Relaxed structures: Pnma SrGd2O4(001) on F-43m SiGe(110)

2 cells of SrGd2O4(001) on 3 of SiGe(110), with [010] along [1-1-2]; the film is strained by −1.8% and −4.7% in the plane and +2.1% along its normal. The learned potential PET-MAD placed the film on the substrate, for up to three pairs of terminations. DFT then relaxed up to 6 Å on each side of the interface, with the rest of the substrate held and the rest of the film rigid, and the same atoms of each slab alone.

The interface (32 Gd, 36 Ge, 6 H, 64 O, 36 Si and 16 Sr atoms), relaxed in r2SCAN+rVV10:
190
Lattice="3.9106 5.5305 0 -7.8213 5.5305 0 0 0 61.44" pbc="T T F"
H -1.949 3.64 6.939
H 1.962 3.64 6.939
H -1.949 9.171 6.939
H 0.014 0.519 6.969
H -3.897 6.05 6.969
H 0.014 6.05 6.969
Si 0.007 1.399 8.176
Ge -1.948 2.748 8.191
Si -3.903 6.929 8.176
Si 0.007 6.929 8.176
Ge -5.858 8.278 8.191
Ge -1.948 8.278 8.191
Si -5.86 4.153 10.111
Si -1.95 4.153 10.111
Si 1.961 4.153 10.111
Ge -7.814 5.533 10.111
Ge -3.903 5.533 10.111
Ge 0.007 5.533 10.111
Si 0.003 1.384 12.064
Ge -1.952 2.767 12.066
Si -3.908 6.914 12.064
Si 0.003 6.914 12.064
Ge -5.862 8.297 12.066
Ge -1.952 8.297 12.066
Ge 0 0 14.02
Si -5.866 4.148 14.02
Si -1.955 4.148 14.02
Si 1.955 4.148 14.02
Ge -3.911 5.53 14.02
Ge 0 5.531 14.02
Si 0 1.383 15.975
Ge -1.955 2.765 15.975
Ge 1.955 2.765 15.975
Si -3.911 6.913 15.975
Si 0 6.913 15.975
Ge -1.955 8.296 15.975
Ge 0 0 17.93
Si -5.866 4.148 17.93
Si -1.955 4.148 17.93
Si 1.955 4.148 17.93
Ge -3.911 5.53 17.93
Ge 0 5.531 17.93
Si 0 1.383 19.886
Ge -1.955 2.765 19.886
Ge 1.955 2.765 19.886
Si -3.911 6.913 19.886
Si 0 6.913 19.886
Ge -1.955 8.296 19.886
Ge 0 0 21.841
Si -5.866 4.148 21.841
Si -1.955 4.148 21.841
Si 1.955 4.148 21.841
Ge -3.911 5.53 21.841
Ge 0 5.531 21.841
Si 0 1.383 23.796
Ge -1.955 2.765 23.796
Ge 1.955 2.765 23.796
Si -3.911 6.913 23.796
Si 0 6.913 23.796
Ge -1.955 8.296 23.796
Si -5.857 4.157 25.724
Ge -3.897 5.519 25.727
Ge -3.916 11.046 25.742
Si -1.929 4.148 25.792
Si 1.952 4.135 25.759
Ge 0.021 5.546 25.766
Ge -1.964 8.282 27.63
Si -0.006 1.379 27.693
Si -3.878 6.855 27.686
Si 0.019 6.959 27.701
Ge -5.849 8.229 27.69
Ge -1.93 2.805 27.82
Si 1.805 4.196 29.542
Ge -3.878 10.86 29.496
Si -1.886 4.329 29.731
Ge -3.93 5.624 29.712
Si -1.804 9.465 29.669
Ge 0.024 5.809 29.775
O 1.748 3.5 31.105
O -0.179 0.715 31.189
O -1.766 3.666 31.357
Sr -4.19 7.755 31.938
Sr -6.254 5.048 32.313
Gd 0.048 2.606 32.37
Gd -3.815 3.152 32.364
Gd 1.95 5.475 32.449
Gd -1.586 5.793 32.662
O -3.834 5.394 32.927
O -2.036 8.053 32.902
O 0.327 6.706 33.036
O -6.099 7.056 33.671
O -4.281 9.852 33.685
O -1.229 1.674 33.94
O 0.424 4.243 33.856
O -3.787 3.314 34.748
O -1.81 5.957 34.877
Gd 2.085 3.263 35.187
Gd -4.051 5.538 35.169
Gd -2.069 8.263 35.189
Gd 0.132 0.515 35.27
Sr 0.546 6.468 35.56
Sr -1.428 3.65 35.713
O -6.027 4.832 36.084
O -4.076 7.649 36.108
O 0.645 2.239 36.526
O 2.532 5.02 36.474
O -3.307 5.004 37.279
O -1.351 7.769 37.279
O -2.118 2.101 37.7
O -0.163 4.867 37.7
Sr -5.342 6.436 38.072
Sr -3.386 9.202 38.072
Gd -0.111 2.779 38.616
Gd -3.785 3.271 38.569
Gd 1.845 5.544 38.616
Gd -1.83 6.036 38.569
O 0.101 0.512 38.977
O 2.056 3.277 38.977
O -5.362 4.431 39.775
O -3.407 7.197 39.775
O -2.343 4.29 40.118
O -0.388 7.056 40.118
O 0.016 2.682 40.915
O 1.971 5.448 40.915
Gd 0.229 0.416 41.277
Gd 2.184 3.182 41.277
Gd -3.918 5.454 41.322
Gd -1.963 8.219 41.322
Sr -2.365 2.286 41.82
Sr -0.41 5.051 41.82
O -5.586 6.623 42.19
O -3.631 9.388 42.19
O -4.398 3.721 42.614
O -2.443 6.486 42.614
O -0.489 0.956 43.394
O 1.466 3.721 43.394
O -1.676 3.857 43.821
O 0.279 6.622 43.821
Sr -6.276 5.05 44.19
Sr -4.321 7.816 44.19
Gd -0.007 2.688 44.687
Gd -3.681 3.181 44.733
Gd 1.948 5.454 44.687
Gd -1.725 5.946 44.733
O -3.895 5.447 45.095
O -1.94 8.212 45.095
O -6.253 7.057 45.891
O -4.298 9.822 45.891
O -1.451 1.666 46.235
O 0.505 4.431 46.235
O -3.81 3.276 47.032
O -1.855 6.041 47.032
Gd 0.126 0.505 47.439
Gd 2.082 3.271 47.439
Gd -4.023 5.543 47.394
Gd -2.068 8.308 47.394
Sr -1.428 3.672 47.937
Sr 0.527 6.437 47.937
O -6.029 4.866 48.309
O -4.074 7.631 48.309
O 0.604 2.239 48.73
O 2.559 5.004 48.73
O -3.307 5.004 49.513
O -1.351 7.769 49.513
O -2.112 2.084 49.905
O -0.156 4.849 49.905
Sr -5.311 6.421 50.283
Sr -3.356 9.186 50.283
Gd -0.146 2.768 50.828
Gd -3.778 3.264 50.785
Gd 1.81 5.534 50.828
Gd -1.823 6.029 50.785
O 0.126 0.502 51.121
O 2.082 3.268 51.121
O -5.386 4.402 52.006
O -3.431 7.167 52.006
O -2.12 4.163 52.169
O -0.164 6.928 52.169
O 0.145 2.562 53.199
O 2.1 5.328 53.199
Gd -7.266 5.731 53.258
Gd -5.311 8.496 53.258
Gd -3.784 5.34 53.663
Gd -1.829 8.105 53.663
Sr -2.229 2.166 53.764
Sr -0.274 4.932 53.764
O -5.495 6.553 54.142
O -3.54 9.318 54.142
O -3.983 3.405 54.56
O -2.027 6.17 54.56

The strained slab of Pnma SrGd2O4(001) alone (32 Gd, 64 O and 16 Sr atoms), relaxed in r2SCAN+rVV10:
112
Lattice="3.9106 5.5305 0 -7.8213 5.5305 0 0 0 38.4" pbc="T T F"
O 0.051 0.556 7.548
O 2.007 3.321 7.548
O -1.496 3.723 7.913
O 0.46 6.488 7.913
Gd 0.218 2.512 8.448
Sr -6.037 4.861 8.375
Gd 2.173 5.277 8.448
Sr -4.082 7.626 8.375
Gd -3.248 2.889 8.887
O -3.68 5.268 8.949
Gd -1.293 5.654 8.887
O -1.725 8.033 8.949
O -5.928 6.858 9.98
O -3.972 9.623 9.98
O -1.429 1.603 10.114
O 0.526 4.368 10.114
O -3.7 3.207 11.061
O -1.744 5.973 11.061
Gd -4.004 5.497 11.328
Gd -2.049 8.262 11.328
Gd 0.189 0.458 11.377
Gd 2.145 3.224 11.377
Sr -1.352 3.621 11.928
Sr 0.603 6.386 11.927
O -5.966 4.809 12.299
O -4.01 7.575 12.299
O 0.669 2.193 12.676
O 2.624 4.959 12.676
O -3.246 4.958 13.465
O -1.29 7.723 13.465
O -2.057 2.056 13.886
O -0.102 4.821 13.886
Sr -5.281 6.391 14.258
Sr -3.326 9.156 14.258
Gd -0.05 2.734 14.802
Gd -3.724 3.225 14.756
Gd 1.905 5.499 14.802
Gd -1.769 5.991 14.756
O 0.162 0.467 15.163
O 2.117 3.232 15.163
O -5.301 4.386 15.961
O -3.346 7.151 15.961
O -2.282 4.245 16.304
O -0.327 7.01 16.304
O 0.076 2.637 17.102
O 2.032 5.402 17.102
Gd -3.858 5.408 17.509
Gd -7.532 5.902 17.463
Gd -1.902 8.174 17.509
Gd -5.576 8.667 17.463
Sr -2.305 2.241 18.006
Sr -0.349 5.006 18.006
O -5.525 6.577 18.377
O -3.57 9.342 18.377
O -4.337 3.675 18.8
O -2.382 6.441 18.8
O -0.429 0.911 19.581
O 1.527 3.676 19.581
O -1.615 3.812 20.007
O 0.34 6.577 20.007
Sr -6.215 5.005 20.376
Sr -4.26 7.77 20.376
Gd 0.053 2.643 20.873
Gd -3.62 3.136 20.92
Gd 2.009 5.408 20.873
Gd -1.665 5.901 20.92
O -3.835 5.402 21.281
O -1.879 8.167 21.281
O -6.193 7.011 22.077
O -4.237 9.777 22.077
O -1.39 1.621 22.421
O 0.565 4.386 22.421
O -3.749 3.231 23.218
O -1.794 5.996 23.218
Gd 0.187 0.46 23.626
Gd 2.142 3.225 23.626
Gd -3.962 5.497 23.58
Gd -2.007 8.263 23.58
Sr -1.367 3.627 24.124
Sr 0.588 6.392 24.124
O -5.968 4.82 24.495
O -4.013 7.585 24.495
O 0.664 2.193 24.917
O 2.62 4.958 24.917
O -3.246 4.958 25.699
O -1.29 7.723 25.699
O -2.051 2.038 26.092
O -0.095 4.804 26.092
Sr -5.25 6.375 26.47
Sr -3.295 9.14 26.47
Gd -0.085 2.723 27.014
Gd -3.717 3.218 26.971
Gd 1.87 5.488 27.014
Gd -1.762 5.984 26.971
O 0.187 0.457 27.307
O 2.142 3.222 27.307
O -5.325 4.357 28.192
O -3.37 7.122 28.192
O -2.059 4.118 28.356
O -0.103 6.883 28.356
O 0.206 2.517 29.385
O 2.161 5.282 29.385
Gd -7.206 5.685 29.444
Gd -5.25 8.45 29.444
Gd -3.724 5.294 29.849
Gd -1.768 8.059 29.849
Sr -2.169 2.121 29.95
Sr -0.213 4.886 29.95
O -5.435 6.507 30.328
O -3.479 9.273 30.328
O -3.922 3.36 30.747
O -1.967 6.125 30.747
